Relaxed structures: P63/mmc Ti2GaN(0001) on Fm-3m TiN(100)

6 cells of Ti2GaN(0001) on 5 of TiN(100), with [11-20] along [011]; the film is strained by +0.0% and −3.8% in the plane and +1.1% along its normal. The learned potential PET-MAD placed the film on the substrate, for up to three pairs of terminations. DFT then relaxed up to 6 Å on each side of the interface, with the rest of the substrate held and the rest of the film rigid, and the same atoms of each slab alone.

The interface (12 Ga, 42 N and 54 Ti atoms), relaxed in r2SCAN+rVV10:
108
Lattice="2.9929 0 0 0 14.9645 0 0 0 38.4" pbc="T T F"
N 0.001 0 7.183
N 0.001 2.993 7.183
N 0.001 5.985 7.183
N 0.001 8.978 7.183
N 0.001 11.971 7.183
Ti 1.496 1.494 7.365
Ti 1.496 4.487 7.365
Ti 1.496 7.48 7.365
Ti 1.496 10.473 7.365
Ti 1.496 13.466 7.365
N 1.496 1.495 9.346
N 1.496 4.488 9.346
N 1.496 7.48 9.346
N 1.496 10.473 9.346
N 1.496 13.466 9.346
Ti 2.991 2.991 9.366
Ti 2.991 5.984 9.366
Ti 2.991 8.977 9.366
Ti 2.991 11.969 9.366
Ti 2.991 14.962 9.366
Ti 1.494 1.496 11.446
Ti 1.494 4.489 11.446
Ti 1.494 7.482 11.446
Ti 1.494 10.475 11.446
Ti 1.494 13.468 11.446
N 2.992 -0.001 11.476
N 2.992 2.992 11.476
N 2.992 5.984 11.476
N 2.992 8.977 11.476
N 2.992 11.97 11.476
N 1.495 1.497 13.548
N 1.495 10.473 13.545
N 1.495 13.469 13.543
Ti 2.991 0.004 13.568
Ti 2.991 2.994 13.601
N 1.495 4.493 13.597
Ti 2.991 5.981 13.633
N 1.495 7.475 13.586
Ti 2.991 8.977 13.598
Ti 2.991 11.968 13.571
Ti 1.495 10.455 15.649
N 2.991 11.966 15.619
Ti 1.495 13.466 15.637
N 2.991 14.962 15.622
Ti 1.495 1.502 15.653
N 2.991 3.006 15.676
Ti 1.495 4.512 15.697
Ti 1.495 7.467 15.656
N 2.991 8.963 15.679
N 2.991 5.987 15.759
Ti 2.991 11.983 17.61
Ti 2.991 14.939 17.626
Ti 2.991 2.873 17.693
Ti 2.991 9.11 17.707
N 1.495 1.416 17.807
N 1.495 10.546 17.803
Ti 2.991 5.985 17.856
N 1.495 13.461 18.047
N 1.495 4.452 18.419
N 1.495 7.538 18.598
Ti 1.495 1.139 19.907
Ti 1.495 10.834 19.915
Ti 2.992 13.466 19.962
Ti 2.992 3.693 20.104
Ti 2.992 8.273 20.104
Ti 1.495 5.973 20.157
N 1.495 14.318 21.095
N 2.992 1.869 21.194
N 1.495 9.246 21.206
N 2.992 11.756 21.153
N 1.495 4.328 21.373
N 2.992 6.767 21.388
Ti 2.992 0.139 22.291
Ti 2.992 10.12 22.342
Ti 1.495 12.606 22.294
Ti 1.495 2.613 22.392
Ti 2.992 5.119 22.494
Ti 1.495 7.635 22.467
Ga 1.495 0.948 24.568
Ga 2.991 3.442 24.568
Ga 1.495 5.936 24.568
Ga 2.991 8.43 24.568
Ga 1.495 10.924 24.568
Ga 2.991 13.418 24.568
Ti 2.992 0.12 26.716
Ti 1.496 2.614 26.716
Ti 2.992 5.108 26.716
Ti 1.496 7.602 26.716
Ti 2.992 10.096 26.716
Ti 1.496 12.59 26.716
N 0.001 1.79 27.893
N 1.498 4.284 27.893
N 0.001 6.778 27.893
N 1.498 9.272 27.893
N 0.001 11.766 27.893
N 1.498 14.26 27.893
Ti 1.5 0.966 29.063
Ti 0.003 3.46 29.063
Ti 1.5 5.954 29.063
Ti 0.003 8.448 29.063
Ti 1.5 10.942 29.063
Ti 0.003 13.436 29.063
Ga 0.006 0.139 31.241
Ga 1.503 2.633 31.241
Ga 0.006 5.127 31.241
Ga 1.503 7.621 31.241
Ga 0.006 10.115 31.241
Ga 1.503 12.609 31.241

The strained slab of P63/mmc Ti2GaN(0001) alone (12 Ga, 12 N and 24 Ti atoms), relaxed in r2SCAN+rVV10:
48
Lattice="2.9929 0 0 0 14.9645 0 0 0 25.6" pbc="T T F"
Ti 1.496 0.978 7.218
Ti 2.992 3.472 7.218
Ti 1.496 5.966 7.218
Ti 2.992 8.461 7.218
Ti 1.496 10.955 7.218
Ti 2.992 13.449 7.218
N 2.992 1.808 8.371
N 1.496 4.302 8.371
N 2.992 6.796 8.371
N 1.496 9.29 8.371
N 2.992 11.784 8.371
N 1.496 14.278 8.371
Ti 2.992 0.141 9.537
Ti 1.496 2.635 9.537
Ti 2.992 5.129 9.537
Ti 1.496 7.623 9.537
Ti 2.992 10.118 9.537
Ti 1.496 12.612 9.537
Ga 1.495 0.953 11.713
Ga 2.992 3.447 11.713
Ga 1.495 5.941 11.713
Ga 2.992 8.435 11.713
Ga 1.495 10.929 11.713
Ga 2.992 13.423 11.713
Ti 2.992 0.124 13.862
Ti 1.496 2.619 13.862
Ti 2.992 5.113 13.862
Ti 1.496 7.607 13.862
Ti 2.992 10.101 13.862
Ti 1.496 12.595 13.862
N 0.001 1.795 15.039
N 1.498 4.289 15.039
N 0.001 6.783 15.039
N 1.498 9.277 15.039
N 0.001 11.771 15.039
N 1.498 14.265 15.039
Ti 1.5 0.971 16.208
Ti 0.003 3.465 16.208
Ti 1.5 5.959 16.208
Ti 0.003 8.453 16.208
Ti 1.5 10.947 16.208
Ti 0.003 13.441 16.208
Ga 0.007 0.143 18.387
Ga 1.503 2.638 18.387
Ga 0.007 5.132 18.387
Ga 1.503 7.626 18.387
Ga 0.007 10.12 18.387
Ga 1.503 12.614 18.387
